Relaxed surfaces of TaS2 (P63/mmc)

Miller indices refer to the conventional cell with roughly a = 3.3 Å, c = 23.4 Å. A slab's termination, or an adsorbate's site, needn't be the most stable one. Unless it was free, the lattice is the bulk crystal's, which may come from another functional.

A (0001) slab (32 S and 16 Ta atoms), relaxed in RPBE with the first 24 atoms held:
48
Lattice="3.3432 0 0 0 11.5896 0 0 0 35.9853" pbc="T T F"
S 0 1.933 4.327
S 1.672 4.831 4.327
S 0 7.728 4.327
S 1.672 10.625 4.327
Ta 0 0.002 5.898
Ta 1.672 2.899 5.898
Ta 0 5.797 5.898
Ta 1.672 8.694 5.898
S 0 1.933 7.473
S 1.672 4.83 7.472
S 0 7.728 7.473
S 1.672 10.625 7.472
S 1.672 0.966 12.214
S 0 3.862 12.215
S 1.672 6.761 12.214
S 0 9.657 12.215
Ta 0 0.001 13.759
Ta 1.672 2.897 13.76
Ta 0 5.795 13.759
Ta 1.672 8.692 13.76
S 0 1.931 15.305
S 1.672 4.83 15.304
S 0 7.726 15.305
S 1.672 10.625 15.304
S 1.672 0.953 19.988
S 0 3.852 19.988
S 1.672 6.748 19.988
S 0 9.647 19.988
Ta 1.672 2.884 21.56
Ta 0 5.783 21.561
Ta 1.672 8.679 21.56
Ta 0 11.578 21.561
S 1.672 0.954 23.133
S 0 3.851 23.132
S 1.672 6.749 23.133
S 0 9.646 23.132
S 0 1.872 27.873
S 1.672 4.768 27.872
S 0 7.667 27.873
S 1.672 10.563 27.872
Ta 1.672 2.837 29.431
Ta 0 5.734 29.43
Ta 1.672 8.632 29.431
Ta 0 11.528 29.43
S 1.672 0.904 30.99
S 0 3.803 30.991
S 1.672 6.699 30.99
S 0 9.598 30.991

A (0001) slab with H added as an adsorbate (1 H, 64 S and 32 Ta atoms), relaxed in RPBE with the first 48 atoms held:
97
Lattice="6.6863 0 0 0 11.5896 0 0 0 35.9853" pbc="T T F"
S 1.672 0.889 4.367
S 5.015 0.889 4.367
S 0 3.787 4.367
S 3.343 3.787 4.367
S 1.672 6.684 4.367
S 5.015 6.684 4.367
S 0 9.582 4.367
S 3.343 9.582 4.367
Ta 1.672 2.821 5.927
Ta 5.015 2.821 5.927
Ta 0 5.719 5.927
Ta 3.343 5.719 5.927
Ta 1.672 8.616 5.927
Ta 5.015 8.616 5.927
Ta 0 11.513 5.927
Ta 3.343 11.513 5.927
S 0 1.856 7.484
S 3.343 1.856 7.484
S 1.672 4.753 7.484
S 5.015 4.753 7.484
S 0 7.651 7.484
S 3.343 7.651 7.484
S 1.672 10.548 7.484
S 5.015 10.548 7.484
S 1.672 0.976 12.192
S 5.015 0.976 12.192
S 0 3.86 12.166
S 3.343 3.86 12.166
S 1.672 6.77 12.192
S 5.015 6.77 12.192
S 0 9.655 12.166
S 3.343 9.655 12.166
Ta 1.672 2.927 13.736
Ta 5.015 2.927 13.736
Ta 0 5.773 13.736
Ta 3.343 5.773 13.736
Ta 1.672 8.722 13.736
Ta 5.015 8.722 13.736
Ta 0 11.568 13.736
Ta 3.343 11.568 13.736
S 1.672 0.976 15.28
S 5.015 0.976 15.28
S 0 3.86 15.305
S 3.343 3.86 15.305
S 1.672 6.77 15.28
S 5.015 6.77 15.28
S 0 9.655 15.305
S 3.343 9.655 15.305
S 0 1.93 19.955
S 3.343 1.93 19.955
S 1.672 4.827 19.955
S 5.015 4.827 19.955
S 0 7.724 19.956
S 3.343 7.725 19.955
S 1.672 10.622 19.956
S 5.015 10.622 19.956
Ta 0 0.002 21.514
Ta 3.343 0.003 21.514
Ta 1.672 2.899 21.514
Ta 5.015 2.899 21.514
Ta 0 5.796 21.514
Ta 3.343 5.796 21.514
Ta 1.672 8.694 21.514
Ta 5.015 8.694 21.514
S 1.672 0.971 23.073
S 5.015 0.971 23.073
S 0 3.868 23.073
S 3.343 3.869 23.073
S 1.672 6.766 23.073
S 5.015 6.766 23.073
S 0 9.664 23.073
S 3.343 9.664 23.073
S 3.342 1.914 27.765
S 1.662 4.857 27.771
S 5.023 4.857 27.771
S -0.001 7.711 27.781
S 3.343 7.73 27.83
S 1.692 10.615 27.777
S 4.993 10.615 27.777
S -0.001 1.928 27.961
Ta 3.342 0.004 29.357
Ta 1.792 2.989 29.361
Ta 4.893 2.989 29.361
Ta 3.343 5.75 29.369
Ta -0.001 5.8 29.364
Ta 1.626 8.704 29.37
Ta 5.059 8.704 29.37
Ta 6.686 11.445 29.362
S 6.685 1.938 30.796
S 3.343 7.727 30.908
S 3.343 1.92 30.964
S 1.663 4.854 30.964
S 5.022 4.854 30.964
S -0.001 7.704 30.956
S 1.694 10.62 30.956
S 4.991 10.62 30.956
H 6.685 1.94 32.161

A (0001) slab with H added as an adsorbate (1 H, 64 S and 32 Ta atoms), relaxed in RPBE with the first 48 atoms held:
97
Lattice="6.6863 0 0 0 11.5896 0 0 0 35.9853" pbc="T T F"
S 1.672 0.889 4.367
S 5.015 0.889 4.367
S 0 3.787 4.367
S 3.343 3.787 4.367
S 1.672 6.684 4.367
S 5.015 6.684 4.367
S 0 9.582 4.367
S 3.343 9.582 4.367
Ta 1.672 2.821 5.927
Ta 5.015 2.821 5.927
Ta 0 5.719 5.927
Ta 3.343 5.719 5.927
Ta 1.672 8.616 5.927
Ta 5.015 8.616 5.927
Ta 0 11.513 5.927
Ta 3.343 11.513 5.927
S 0 1.856 7.484
S 3.343 1.856 7.484
S 1.672 4.753 7.484
S 5.015 4.753 7.484
S 0 7.651 7.484
S 3.343 7.651 7.484
S 1.672 10.548 7.484
S 5.015 10.548 7.484
S 1.672 0.976 12.192
S 5.015 0.976 12.192
S 0 3.86 12.166
S 3.343 3.86 12.166
S 1.672 6.77 12.192
S 5.015 6.77 12.192
S 0 9.655 12.166
S 3.343 9.655 12.166
Ta 1.672 2.927 13.736
Ta 5.015 2.927 13.736
Ta 0 5.773 13.736
Ta 3.343 5.773 13.736
Ta 1.672 8.722 13.736
Ta 5.015 8.722 13.736
Ta 0 11.568 13.736
Ta 3.343 11.568 13.736
S 1.672 0.976 15.28
S 5.015 0.976 15.28
S 0 3.86 15.305
S 3.343 3.86 15.305
S 1.672 6.77 15.28
S 5.015 6.77 15.28
S 0 9.655 15.305
S 3.343 9.655 15.305
S 0 1.909 19.852
S 3.343 1.909 19.852
S 1.672 4.807 19.852
S 5.015 4.807 19.852
S 0 7.704 19.853
S 3.343 7.704 19.853
S 1.672 10.602 19.853
S 5.015 10.602 19.853
Ta 1.672 2.879 21.411
Ta 5.015 2.879 21.411
Ta 0 5.776 21.411
Ta 3.343 5.776 21.411
Ta 1.672 8.673 21.411
Ta 5.015 8.673 21.411
Ta 0 11.571 21.411
Ta 3.343 11.571 21.411
S 1.672 0.951 22.97
S 5.015 0.951 22.97
S 0 3.848 22.97
S 3.343 3.848 22.97
S 1.672 6.745 22.97
S 5.015 6.745 22.97
S 0 9.643 22.97
S 3.343 9.643 22.97
S 1.702 4.823 27.646
S 4.984 4.823 27.646
S 0 1.859 27.655
S 3.343 1.906 27.697
S 0 7.693 27.699
S 3.343 7.695 27.666
S 1.665 10.596 27.668
S 5.021 10.596 27.668
Ta 1.647 2.898 29.248
Ta 5.039 2.898 29.248
H 0 3.835 29.249
Ta 0 5.731 29.248
Ta 3.343 5.781 29.248
Ta 1.7 8.676 29.249
Ta 4.986 8.676 29.249
Ta 0 11.545 29.249
Ta 3.343 11.528 29.249
S 0 1.859 30.838
S 3.343 1.906 30.796
S 1.703 4.823 30.847
S 4.984 4.823 30.847
S 0 7.694 30.796
S 3.343 7.694 30.829
S 1.665 10.596 30.827
S 5.022 10.596 30.827

A (0001) slab (64 S and 32 Ta atoms), relaxed in RPBE with the first 48 atoms held:
96
Lattice="6.6863 0 0 0 11.5896 0 0 0 35.9853" pbc="T T F"
S 1.672 0.889 4.367
S 5.015 0.889 4.367
S 0 3.787 4.367
S 3.343 3.787 4.367
S 1.672 6.684 4.367
S 5.015 6.684 4.367
S 0 9.582 4.367
S 3.343 9.582 4.367
Ta 1.672 2.821 5.927
Ta 5.015 2.821 5.927
Ta 0 5.719 5.927
Ta 3.343 5.719 5.927
Ta 1.672 8.616 5.927
Ta 5.015 8.616 5.927
Ta 0 11.513 5.927
Ta 3.343 11.513 5.927
S 0 1.856 7.484
S 3.343 1.856 7.484
S 1.672 4.753 7.484
S 5.015 4.753 7.484
S 0 7.651 7.484
S 3.343 7.651 7.484
S 1.672 10.548 7.484
S 5.015 10.548 7.484
S 1.672 0.976 12.192
S 5.015 0.976 12.192
S 0 3.86 12.166
S 3.343 3.86 12.166
S 1.672 6.77 12.192
S 5.015 6.77 12.192
S 0 9.655 12.166
S 3.343 9.655 12.166
Ta 1.672 2.927 13.736
Ta 5.015 2.927 13.736
Ta 0 5.773 13.736
Ta 3.343 5.773 13.736
Ta 1.672 8.722 13.736
Ta 5.015 8.722 13.736
Ta 0 11.568 13.736
Ta 3.343 11.568 13.736
S 1.672 0.976 15.28
S 5.015 0.976 15.28
S 0 3.86 15.305
S 3.343 3.86 15.305
S 1.672 6.77 15.28
S 5.015 6.77 15.28
S 0 9.655 15.305
S 3.343 9.655 15.305
S 1.672 4.843 19.897
S 5.014 4.843 19.897
S 0 1.977 19.959
S 3.343 1.978 19.96
S 0 7.691 19.952
S 3.343 7.69 19.951
S 1.671 10.626 20.062
S 5.015 10.626 20.062
Ta 3.343 0.149 21.519
Ta 0 0.15 21.521
Ta 1.671 3.021 21.532
Ta 5.015 3.021 21.532
Ta 0 5.676 21.52
Ta 3.343 5.676 21.521
Ta 1.673 8.547 21.533
Ta 5.013 8.547 21.533
S 0 9.659 22.991
S 3.343 9.66 22.993
S 1.672 1.005 23.102
S 5.014 1.005 23.102
S 1.671 6.718 23.094
S 5.015 6.718 23.094
S 0 3.852 23.155
S 3.343 3.852 23.156
S 0 1.933 27.801
S 3.343 1.931 27.795
S 1.669 4.832 27.791
S 5.015 4.832 27.791
S 3.342 7.726 27.8
S 6.685 7.726 27.795
S 1.672 10.626 27.793
S 5.013 10.626 27.793
Ta 3.342 0.002 29.369
Ta 1.678 2.908 29.369
Ta 5.009 2.909 29.369
Ta 0 5.794 29.368
Ta 3.342 5.787 29.368
Ta 1.666 8.7 29.369
Ta 5.018 8.7 29.369
Ta 0 11.587 29.369
S 0 1.933 30.934
S 3.343 1.931 30.94
S 1.669 4.831 30.944
S 5.015 4.832 30.943
S 3.342 7.726 30.934
S 6.685 7.725 30.939
S 1.672 10.625 30.942
S 5.013 10.626 30.942

A (0001) slab with S added as an adsorbate (65 S and 32 Ta atoms), relaxed in RPBE with the first 48 atoms held:
97
Lattice="6.6863 0 0 0 11.5896 0 0 0 35.9853" pbc="T T F"
S 1.672 0.889 4.367
S 5.015 0.889 4.367
S 0 3.787 4.367
S 3.343 3.787 4.367
S 1.672 6.684 4.367
S 5.015 6.684 4.367
S 0 9.582 4.367
S 3.343 9.582 4.367
Ta 1.672 2.821 5.927
Ta 5.015 2.821 5.927
Ta 0 5.719 5.927
Ta 3.343 5.719 5.927
Ta 1.672 8.616 5.927
Ta 5.015 8.616 5.927
Ta 0 11.513 5.927
Ta 3.343 11.513 5.927
S 0 1.856 7.484
S 3.343 1.856 7.484
S 1.672 4.753 7.484
S 5.015 4.753 7.484
S 0 7.651 7.484
S 3.343 7.651 7.484
S 1.672 10.548 7.484
S 5.015 10.548 7.484
S 1.672 0.976 12.192
S 5.015 0.976 12.192
S 0 3.86 12.166
S 3.343 3.86 12.166
S 1.672 6.77 12.192
S 5.015 6.77 12.192
S 0 9.655 12.166
S 3.343 9.655 12.166
Ta 1.672 2.927 13.736
Ta 5.015 2.927 13.736
Ta 0 5.773 13.736
Ta 3.343 5.773 13.736
Ta 1.672 8.722 13.736
Ta 5.015 8.722 13.736
Ta 0 11.568 13.736
Ta 3.343 11.568 13.736
S 1.672 0.976 15.28
S 5.015 0.976 15.28
S 0 3.86 15.305
S 3.343 3.86 15.305
S 1.672 6.77 15.28
S 5.015 6.77 15.28
S 0 9.655 15.305
S 3.343 9.655 15.305
S 0 1.93 19.961
S 3.343 1.93 19.96
S 1.672 4.827 19.957
S 5.015 4.827 19.957
S 0 7.724 19.961
S 3.343 7.724 19.96
S 1.672 10.622 19.959
S 5.015 10.622 19.959
Ta 0 0.002 21.518
Ta 3.343 0.002 21.518
Ta 1.672 2.901 21.518
Ta 5.015 2.901 21.518
Ta 0 5.793 21.517
Ta 3.343 5.794 21.517
Ta 1.672 8.694 21.518
Ta 5.015 8.694 21.518
S 1.672 0.972 23.076
S 5.015 0.972 23.076
S 0 3.868 23.079
S 3.343 3.868 23.079
S 1.672 6.766 23.075
S 5.015 6.766 23.075
S 0 9.663 23.077
S 3.343 9.663 23.077
S 3.343 1.912 27.773
S 1.66 4.851 27.763
S 5.027 4.851 27.763
S 0 7.72 27.759
S 3.343 7.733 27.81
S 1.69 10.62 27.778
S 4.996 10.62 27.778
S 0 1.928 27.964
Ta 1.778 2.99 29.365
Ta 4.909 2.99 29.365
Ta 0 5.815 29.358
Ta 3.343 5.765 29.356
Ta 1.628 8.685 29.36
Ta 5.059 8.685 29.36
Ta 0 11.461 29.368
Ta 3.343 11.588 29.367
S 0 1.93 30.842
S 3.343 7.73 30.9
S 1.691 10.612 30.95
S 4.996 10.612 30.95
S 3.343 1.919 30.953
S 1.662 4.858 30.951
S 5.025 4.858 30.951
S 0 7.714 30.955
S 0 1.928 32.814

A (0001) slab with S added as an adsorbate (65 S and 32 Ta atoms), relaxed in RPBE with the first 48 atoms held:
97
Lattice="6.6863 0 0 0 11.5896 0 0 0 35.9853" pbc="T T F"
S 0 1.933 4.327
S 3.343 1.933 4.327
S 1.672 4.831 4.327
S 5.015 4.831 4.327
S 0 7.728 4.327
S 3.343 7.728 4.327
S 1.672 10.625 4.327
S 5.015 10.625 4.327
Ta 0 0.002 5.898
Ta 3.343 0.002 5.898
Ta 1.672 2.899 5.898
Ta 5.015 2.899 5.898
Ta 0 5.797 5.898
Ta 3.343 5.797 5.898
Ta 1.672 8.694 5.898
Ta 5.015 8.694 5.898
S 0 1.933 7.473
S 3.343 1.933 7.473
S 1.672 4.83 7.472
S 5.015 4.83 7.472
S 0 7.728 7.473
S 3.343 7.728 7.473
S 1.672 10.625 7.472
S 5.015 10.625 7.472
S 1.672 0.966 12.214
S 5.015 0.966 12.214
S 0 3.862 12.215
S 3.343 3.862 12.215
S 1.672 6.761 12.214
S 5.015 6.761 12.214
S 0 9.657 12.215
S 3.343 9.657 12.215
Ta 0 0.001 13.759
Ta 3.343 0.001 13.759
Ta 1.672 2.897 13.76
Ta 5.015 2.897 13.76
Ta 0 5.795 13.759
Ta 3.343 5.795 13.759
Ta 1.672 8.692 13.76
Ta 5.015 8.692 13.76
S 0 1.931 15.305
S 3.343 1.931 15.305
S 1.672 4.83 15.304
S 5.015 4.83 15.304
S 0 7.726 15.305
S 3.343 7.726 15.305
S 1.672 10.625 15.304
S 5.015 10.625 15.304
S 1.671 0.954 19.993
S 5.015 0.954 19.993
S 0 3.852 19.994
S 3.343 3.852 19.994
S 1.672 6.749 19.993
S 5.015 6.749 19.993
S 0 9.647 19.994
S 3.343 9.647 19.995
Ta 1.672 2.882 21.566
Ta 5.014 2.882 21.566
Ta 0 5.782 21.566
Ta 3.343 5.781 21.566
Ta 1.671 8.677 21.566
Ta 5.015 8.677 21.566
Ta 0 11.577 21.566
Ta 3.343 11.577 21.566
S 1.671 0.954 23.139
S 5.015 0.954 23.139
S 0 3.852 23.137
S 3.343 3.852 23.138
S 1.672 6.749 23.138
S 5.015 6.749 23.138
S 0 9.647 23.138
S 3.343 9.647 23.138
S 0 1.9 27.815
S 1.674 4.774 27.793
S 5.012 4.774 27.793
S 3.343 1.934 27.899
S 0 7.614 27.866
S 3.343 7.63 27.861
S 1.672 10.564 27.955
S 5.014 10.564 27.955
Ta 0 0.108 29.425
Ta 3.343 0.056 29.405
Ta 1.604 2.96 29.444
Ta 5.083 2.96 29.444
Ta 0 5.613 29.434
Ta 3.343 5.615 29.412
Ta 1.674 8.493 29.439
Ta 5.013 8.493 29.439
S 0 9.603 30.894
S 3.343 9.599 30.911
S 1.675 0.951 30.994
S 5.011 0.951 30.994
S 3.343 3.785 31.037
S 1.673 6.65 30.992
S 5.013 6.65 30.992
S 0 3.801 31.124
S 0 3.792 33.098

A (0001) slab with O added as an adsorbate (1 O, 64 S and 32 Ta atoms), relaxed in RPBE with the first 72 atoms held:
97
Lattice="6.6863 0 0 0 11.5896 0 0 0 35.9853" pbc="T T F"
S 1.672 0.966 4.36
S 5.015 0.966 4.36
S 0 3.864 4.36
S 3.343 3.864 4.36
S 1.672 6.761 4.36
S 5.015 6.761 4.36
S 0 9.659 4.36
S 3.343 9.659 4.36
Ta 0 0.001 5.92
Ta 3.343 0.001 5.92
Ta 1.672 2.898 5.92
Ta 5.015 2.898 5.92
Ta 0 5.796 5.92
Ta 3.343 5.796 5.92
Ta 1.672 8.693 5.92
Ta 5.015 8.693 5.92
S 0 1.933 7.478
S 3.343 1.933 7.478
S 1.672 4.83 7.478
S 5.015 4.83 7.478
S 0 7.728 7.478
S 3.343 7.728 7.478
S 1.672 10.625 7.478
S 5.015 10.625 7.478
S 1.672 0.976 12.192
S 5.015 0.976 12.192
S 0 3.86 12.166
S 3.343 3.86 12.166
S 1.672 6.77 12.192
S 5.015 6.77 12.192
S 0 9.655 12.166
S 3.343 9.655 12.166
Ta 1.672 2.927 13.736
Ta 5.015 2.927 13.736
Ta 0 5.773 13.736
Ta 3.343 5.773 13.736
Ta 1.672 8.722 13.736
Ta 5.015 8.722 13.736
Ta 0 11.568 13.736
Ta 3.343 11.568 13.736
S 1.672 0.976 15.28
S 5.015 0.976 15.28
S 0 3.86 15.305
S 3.343 3.86 15.305
S 1.672 6.77 15.28
S 5.015 6.77 15.28
S 0 9.655 15.305
S 3.343 9.655 15.305
S 0 1.931 18.18
S 3.343 1.931 18.18
S 1.672 4.83 18.181
S 5.015 4.83 18.181
S 0 7.726 18.18
S 3.343 7.726 18.18
S 1.672 10.625 18.181
S 5.015 10.625 18.181
Ta 0 0.001 19.726
Ta 3.343 0.001 19.726
Ta 1.672 2.897 19.725
Ta 5.015 2.897 19.725
Ta 0 5.795 19.726
Ta 3.343 5.795 19.726
Ta 1.672 8.692 19.725
Ta 5.015 8.692 19.725
S 1.672 0.966 21.272
S 5.015 0.966 21.272
S 0 3.862 21.271
S 3.343 3.862 21.271
S 1.672 6.761 21.272
S 5.015 6.761 21.272
S 0 9.657 21.271
S 3.343 9.657 21.271
S 3.367 1.927 26.139
S 6.663 1.927 26.139
S 5.015 4.81 26.124
S 0.012 7.768 26.123
S 3.331 7.768 26.123
S 1.672 10.632 26.123
S 5.015 10.642 26.18
S 1.672 4.834 26.326
Ta 1.672 2.768 27.724
Ta 5.015 2.902 27.723
Ta 3.454 5.901 27.717
Ta 6.576 5.901 27.717
Ta 1.672 8.728 27.721
Ta 5.015 8.677 27.725
Ta 0.046 11.585 27.73
Ta 3.297 11.585 27.73
S 1.672 4.833 29.15
S 3.361 1.935 29.312
S 6.669 1.935 29.312
S 5.015 4.826 29.309
S 0.014 7.755 29.313
S 3.33 7.755 29.313
S 1.672 10.62 29.328
S 5.015 10.638 29.272
O 1.672 4.836 30.655

A (0001) slab with O added as an adsorbate (1 O, 64 S and 32 Ta atoms), relaxed in RPBE with the first 72 atoms held:
97
Lattice="6.6863 0 0 0 11.5896 0 0 0 35.9853" pbc="T T F"
S 0 1.925 6.189
S 3.343 1.925 6.189
S 1.672 4.831 6.172
S 5.015 4.831 6.172
S 0 7.719 6.189
S 3.343 7.719 6.189
S 1.672 10.626 6.172
S 5.015 10.626 6.172
Ta 1.672 2.913 7.751
Ta 5.015 2.913 7.751
Ta 0 5.774 7.753
Ta 3.343 5.774 7.753
Ta 1.672 8.708 7.751
Ta 5.015 8.708 7.751
Ta 0 11.569 7.753
Ta 3.343 11.569 7.753
S 0 1.922 9.313
S 3.343 1.922 9.313
S 1.672 4.832 9.339
S 5.015 4.832 9.339
S 0 7.717 9.313
S 3.343 7.717 9.313
S 1.672 10.627 9.339
S 5.015 10.627 9.339
S 1.672 0.966 12.214
S 5.015 0.966 12.214
S 0 3.862 12.215
S 3.343 3.862 12.215
S 1.672 6.761 12.214
S 5.015 6.761 12.214
S 0 9.657 12.215
S 3.343 9.657 12.215
Ta 0 0.001 13.759
Ta 3.343 0.001 13.759
Ta 1.672 2.897 13.76
Ta 5.015 2.897 13.76
Ta 0 5.795 13.759
Ta 3.343 5.795 13.759
Ta 1.672 8.692 13.76
Ta 5.015 8.692 13.76
S 0 1.931 15.305
S 3.343 1.931 15.305
S 1.672 4.83 15.304
S 5.015 4.83 15.304
S 0 7.726 15.305
S 3.343 7.726 15.305
S 1.672 10.625 15.304
S 5.015 10.625 15.304
S 1.672 0.976 18.205
S 5.015 0.976 18.205
S 0 3.86 18.18
S 3.343 3.86 18.18
S 1.672 6.77 18.205
S 5.015 6.77 18.205
S 0 9.655 18.18
S 3.343 9.655 18.18
Ta 1.672 2.927 19.75
Ta 5.015 2.927 19.75
Ta 0 5.773 19.75
Ta 3.343 5.773 19.75
Ta 1.672 8.722 19.75
Ta 5.015 8.722 19.75
Ta 0 11.568 19.75
Ta 3.343 11.568 19.75
S 1.672 0.976 21.294
S 5.015 0.976 21.294
S 0 3.86 21.319
S 3.343 3.86 21.319
S 1.672 6.77 21.294
S 5.015 6.77 21.294
S 0 9.655 21.319
S 3.343 9.655 21.319
S 3.329 1.585 25.963
S 6.662 1.585 25.963
S 1.653 4.43 26.034
S 4.996 4.442 26.019
S 1.653 10.287 26.002
S 3.329 7.364 26.122
S 6.663 7.364 26.12
S 4.996 10.322 26.06
Ta 1.653 2.422 27.598
Ta 4.996 2.451 27.58
Ta 3.33 5.294 27.61
Ta 6.661 5.293 27.61
Ta 1.652 8.464 27.589
Ta 4.997 8.467 27.571
Ta 0.048 11.368 27.616
Ta 3.258 11.368 27.616
S 1.652 6.402 29.069
S 4.996 6.405 29.077
S 1.653 0.6 29.248
S 4.996 0.607 29.207
S 3.324 3.454 29.167
S 6.668 3.454 29.167
S 3.325 9.344 29.156
S 6.667 9.344 29.157
O 1.652 0.614 30.75

A (0001) slab with O added as an adsorbate (1 O, 64 S and 32 Ta atoms), relaxed in RPBE with the first 72 atoms held:
97
Lattice="6.6863 0 0 0 11.5896 0 0 0 35.9853" pbc="T T F"
S 1.672 0.966 4.36
S 5.015 0.966 4.36
S 0 3.864 4.36
S 3.343 3.864 4.36
S 1.672 6.761 4.36
S 5.015 6.761 4.36
S 0 9.659 4.36
S 3.343 9.659 4.36
Ta 0 0.001 5.92
Ta 3.343 0.001 5.92
Ta 1.672 2.898 5.92
Ta 5.015 2.898 5.92
Ta 0 5.796 5.92
Ta 3.343 5.796 5.92
Ta 1.672 8.693 5.92
Ta 5.015 8.693 5.92
S 0 1.933 7.478
S 3.343 1.933 7.478
S 1.672 4.83 7.478
S 5.015 4.83 7.478
S 0 7.728 7.478
S 3.343 7.728 7.478
S 1.672 10.625 7.478
S 5.015 10.625 7.478
S 1.672 0.976 12.192
S 5.015 0.976 12.192
S 0 3.86 12.166
S 3.343 3.86 12.166
S 1.672 6.77 12.192
S 5.015 6.77 12.192
S 0 9.655 12.166
S 3.343 9.655 12.166
Ta 1.672 2.927 13.736
Ta 5.015 2.927 13.736
Ta 0 5.773 13.736
Ta 3.343 5.773 13.736
Ta 1.672 8.722 13.736
Ta 5.015 8.722 13.736
Ta 0 11.568 13.736
Ta 3.343 11.568 13.736
S 1.672 0.976 15.28
S 5.015 0.976 15.28
S 0 3.86 15.305
S 3.343 3.86 15.305
S 1.672 6.77 15.28
S 5.015 6.77 15.28
S 0 9.655 15.305
S 3.343 9.655 15.305
S 0 1.931 18.18
S 3.343 1.931 18.18
S 1.672 4.83 18.181
S 5.015 4.83 18.181
S 0 7.726 18.18
S 3.343 7.726 18.18
S 1.672 10.625 18.181
S 5.015 10.625 18.181
Ta 0 0.001 19.726
Ta 3.343 0.001 19.726
Ta 1.672 2.897 19.725
Ta 5.015 2.897 19.725
Ta 0 5.795 19.726
Ta 3.343 5.795 19.726
Ta 1.672 8.692 19.725
Ta 5.015 8.692 19.725
S 1.672 0.966 21.272
S 5.015 0.966 21.272
S 0 3.862 21.271
S 3.343 3.862 21.271
S 1.672 6.761 21.272
S 5.015 6.761 21.272
S 0 9.657 21.271
S 3.343 9.657 21.271
S 1.672 4.855 25.87
S 5.015 4.848 26.001
S 3.361 7.776 26.078
S 6.668 7.776 26.078
S 3.399 1.849 26.169
S 6.63 1.849 26.169
S 1.672 10.611 26.323
S 5.015 10.694 26.351
Ta 1.672 2.996 27.471
Ta 5.015 2.989 27.604
Ta 0.052 5.762 27.56
Ta 3.291 5.762 27.56
Ta 1.672 8.547 27.725
Ta 5.015 8.615 27.717
Ta 0.044 11.561 27.977
Ta 3.299 11.561 27.977
O 1.672 1.299 28.459
S 5.015 4.898 29.133
S 1.672 4.729 29.154
S 3.357 7.594 29.245
S 6.672 7.594 29.245
S 5.015 10.449 29.414
S 1.672 10.338 29.457
S 3.964 1.864 29.641
S 6.066 1.864 29.641

A (0001) slab with CO added as an adsorbate (1 C, 1 O, 64 S and 32 Ta atoms), relaxed in RPBE with the first 72 atoms held:
98
Lattice="6.6863 0 0 0 11.5896 0 0 0 35.9853" pbc="T T F"
S 0 1.925 6.189
S 3.343 1.925 6.189
S 1.672 4.831 6.172
S 5.015 4.831 6.172
S 0 7.719 6.189
S 3.343 7.719 6.189
S 1.672 10.626 6.172
S 5.015 10.626 6.172
Ta 1.672 2.913 7.751
Ta 5.015 2.913 7.751
Ta 0 5.774 7.753
Ta 3.343 5.774 7.753
Ta 1.672 8.708 7.751
Ta 5.015 8.708 7.751
Ta 0 11.569 7.753
Ta 3.343 11.569 7.753
S 0 1.922 9.313
S 3.343 1.922 9.313
S 1.672 4.832 9.339
S 5.015 4.832 9.339
S 0 7.717 9.313
S 3.343 7.717 9.313
S 1.672 10.627 9.339
S 5.015 10.627 9.339
S 1.672 0.966 12.214
S 5.015 0.966 12.214
S 0 3.862 12.215
S 3.343 3.862 12.215
S 1.672 6.761 12.214
S 5.015 6.761 12.214
S 0 9.657 12.215
S 3.343 9.657 12.215
Ta 0 0.001 13.759
Ta 3.343 0.001 13.759
Ta 1.672 2.897 13.76
Ta 5.015 2.897 13.76
Ta 0 5.795 13.759
Ta 3.343 5.795 13.759
Ta 1.672 8.692 13.76
Ta 5.015 8.692 13.76
S 0 1.931 15.305
S 3.343 1.931 15.305
S 1.672 4.83 15.304
S 5.015 4.83 15.304
S 0 7.726 15.305
S 3.343 7.726 15.305
S 1.672 10.625 15.304
S 5.015 10.625 15.304
S 1.672 0.976 18.205
S 5.015 0.976 18.205
S 0 3.86 18.18
S 3.343 3.86 18.18
S 1.672 6.77 18.205
S 5.015 6.77 18.205
S 0 9.655 18.18
S 3.343 9.655 18.18
Ta 1.672 2.927 19.75
Ta 5.015 2.927 19.75
Ta 0 5.773 19.75
Ta 3.343 5.773 19.75
Ta 1.672 8.722 19.75
Ta 5.015 8.722 19.75
Ta 0 11.568 19.75
Ta 3.343 11.568 19.75
S 1.672 0.976 21.294
S 5.015 0.976 21.294
S 0 3.86 21.319
S 3.343 3.86 21.319
S 1.672 6.77 21.294
S 5.015 6.77 21.294
S 0 9.655 21.319
S 3.343 9.655 21.319
S 0 1.912 25.894
S 3.343 1.912 25.894
S 1.672 10.654 25.903
S 5.015 10.655 25.904
S 1.672 4.808 25.995
S 5.015 4.808 25.995
S 0 7.756 26.006
S 3.343 7.756 26.006
Ta 1.672 2.731 27.502
Ta 5.015 2.731 27.502
Ta 0 5.812 27.506
Ta 3.344 5.812 27.506
Ta 1.672 8.86 27.516
Ta 5.015 8.86 27.516
Ta 0.001 11.581 27.508
Ta 3.343 11.581 27.508
S 0 3.844 29.002
S 3.343 3.844 29.002
S 1.672 6.79 29.034
S 5.015 6.79 29.035
S 1.672 0.936 29.111
S 5.015 0.936 29.11
S 0 9.676 29.13
S 3.343 9.676 29.13
C 1.659 4.043 33.152
O 1.699 5.178 33.253
